Relaxed surfaces of Sc4PtGa3 (Im-3m)

Miller indices refer to the conventional cell with roughly a = 6.7 Å. A slab's termination, or an adsorbate's site, needn't be the most stable one. Unless it was free, the lattice is the bulk crystal's, which may come from another functional.

A (110) slab (9 Ga, 3 Pt and 12 Sc atoms), relaxed in r2SCAN with the first 8 atoms held:
24
Lattice="5.7652 0 0 -1.9217 5.4355 0 0 0 26.6682" pbc="T T F"
Pt 0 0 12.157
Sc 2.883 0 12.157
Sc -0.961 2.718 12.157
Ga 1.922 2.718 12.157
Sc 0.961 1.359 14.511
Ga 3.843 1.359 14.511
Ga 0 4.077 14.511
Sc 2.883 4.077 14.511
Ga 0 0 7.181
Sc 2.883 0 7.375
Sc -0.961 2.718 7.375
Pt 1.922 2.718 7.824
Ga 3.811 1.382 9.709
Ga 0.032 4.054 9.709
Sc 0.938 1.327 9.805
Sc 2.905 4.109 9.805
Pt 1.922 2.718 16.657
Ga 0 0 16.936
Sc 2.883 0 16.872
Sc -0.961 2.718 16.872
Sc 0.988 1.397 19.265
Sc 2.855 4.038 19.265
Ga 3.873 1.338 19.407
Ga -0.029 4.097 19.407

A (211) slab (12 Ga, 4 Pt and 16 Sc atoms), relaxed in r2SCAN with the first 16 atoms held:
32
Lattice="5.7652 0 0 0 9.4145 0 0 0 24.4121" pbc="T T F"
Sc 0.961 2.354 10.168
Ga 3.843 2.354 10.168
Sc 0.961 7.061 10.168
Ga 3.843 7.061 10.168
Pt 1.922 0 11.527
Sc 4.804 0 11.527
Ga 1.922 4.707 11.527
Sc 4.804 4.707 11.527
Ga 0 2.354 12.885
Sc 2.883 2.354 12.885
Ga 0 7.061 12.885
Sc 2.883 7.061 12.885
Sc 0.961 0 14.244
Ga 3.843 0 14.244
Sc 0.961 4.707 14.244
Pt 3.843 4.707 14.244
Sc 5.102 2.549 7.534
Sc 5.102 6.865 7.534
Ga 2.237 2.14 7.552
Ga 2.237 7.275 7.552
Ga 0.587 0 8.183
Sc 2.656 4.707 8.637
Sc 3.479 0 8.717
Pt 5.472 4.707 9.075
Sc 4.593 2.354 15.612
Sc 4.593 7.06 15.612
Ga 1.64 2.296 16.054
Ga 1.64 7.118 16.054
Pt 5.662 0 16.502
Sc 2.826 4.707 16.811
Ga 5.667 4.707 16.857
Sc 2.857 0 16.956

A (321) slab (18 Ga, 6 Pt and 24 Sc atoms), relaxed in r2SCAN with the first 16 atoms held:
48
Lattice="5.7652 0 0 -1.9217 14.3809 0 0 0 24.6855" pbc="T T F"
Pt 0 3.082 11.008
Sc 2.883 3.082 11.008
Sc -0.961 10.272 11.008
Ga 1.922 10.272 11.008
Sc 0.961 0.514 11.898
Ga 3.843 0.514 11.898
Ga 0 7.704 11.898
Sc 2.883 7.704 11.898
Sc 0.961 5.136 12.788
Ga 3.843 5.136 12.788
Pt 0 12.327 12.788
Sc 2.883 12.327 12.788
Ga 1.922 2.568 13.677
Sc 4.804 2.568 13.677
Sc 0.961 9.758 13.677
Ga 3.843 9.758 13.677
Sc -0.895 13.398 7.492
Ga 0.428 5.904 7.577
Sc 3.3 6.41 7.552
Ga 4.474 3.78 8.027
Ga 0.3 10.958 8.001
Pt 2.084 13.197 7.961
Sc 1.579 3.464 8.191
Sc 3.127 10.675 8.31
Sc 0.734 8.344 9.003
Ga 2.092 0.947 9.116
Sc 4.908 1.199 9.116
Pt 3.645 8.214 9.508
Ga 1.937 5.789 9.945
Ga 3.861 12.882 10.088
Sc 4.852 5.644 10.155
Sc 0.978 12.809 10.198
Sc -0.868 7.124 14.531
Sc 1.001 14.288 14.502
Ga 0.045 0.027 14.635
Pt 2.081 7.306 14.614
Sc 2.542 4.587 15.445
Sc -0.964 11.791 15.45
Ga 1.932 11.641 15.769
Pt 3.829 1.978 15.998
Ga -0.433 4.46 16.036
Sc 0.963 2.071 16.39
Sc 3.191 9.171 16.431
Ga 0.32 9.465 16.508
Ga 3.729 6.507 17.042
Sc 0.893 6.797 17.079
Ga -0.124 13.936 17.146
Sc 2.733 13.984 17.155

A (111) slab (18 Ga, 6 Pt and 24 Sc atoms), relaxed in r2SCAN with the first 20 atoms held:
48
Lattice="9.4145 0 0 4.7073 8.1532 0 0 0 26.4304" pbc="T T F"
Pt 4.707 2.718 11.293
Ga 9.415 2.718 11.293
Ga 7.061 6.794 11.293
Ga 11.768 6.794 11.293
Sc 0 0 12.254
Sc 4.707 0 12.254
Sc 2.354 4.077 12.254
Sc 7.061 4.077 12.254
Ga 2.354 1.359 13.215
Ga 7.061 1.359 13.215
Ga 4.707 5.435 13.215
Pt 9.415 5.435 13.215
Sc 4.707 2.718 14.176
Sc 9.415 2.718 14.176
Sc 7.061 6.794 14.176
Sc 11.768 6.794 14.176
Pt 0 0 15.137
Ga 4.707 0 15.137
Ga 2.354 4.077 15.137
Ga 7.061 4.077 15.137
Ga 7.021 1.461 7.556
Ga 4.775 5.35 7.556
Sc 11.931 6.888 8.382
Sc 9.483 2.529 8.464
Sc 4.597 2.654 8.495
Sc 6.932 6.948 8.464
Ga 7.101 4.1 8.828
Ga 11.703 4.137 9.064
Ga 9.434 8.066 9.064
Pt 14.082 8.13 9.621
Sc 9.372 5.411 10.135
Sc 2.428 1.402 10.293
Sc 6.987 1.423 10.374
Sc 4.725 5.339 10.374
Sc 9.401 5.428 16.002
Sc 2.281 1.317 16.059
Sc 7.149 1.347 16.178
Sc 4.741 5.518 16.178
Pt 4.677 2.7 16.8
Ga 11.699 6.754 17.387
Ga 9.449 2.783 17.646
Ga 7.134 6.792 17.646
Sc 14.07 8.123 17.895
Sc 4.773 0.16 18.009
Sc 6.956 4.016 17.975
Sc 2.525 4.054 18.009
Pt 9.379 5.415 18.396
Ga 2.308 1.332 18.873
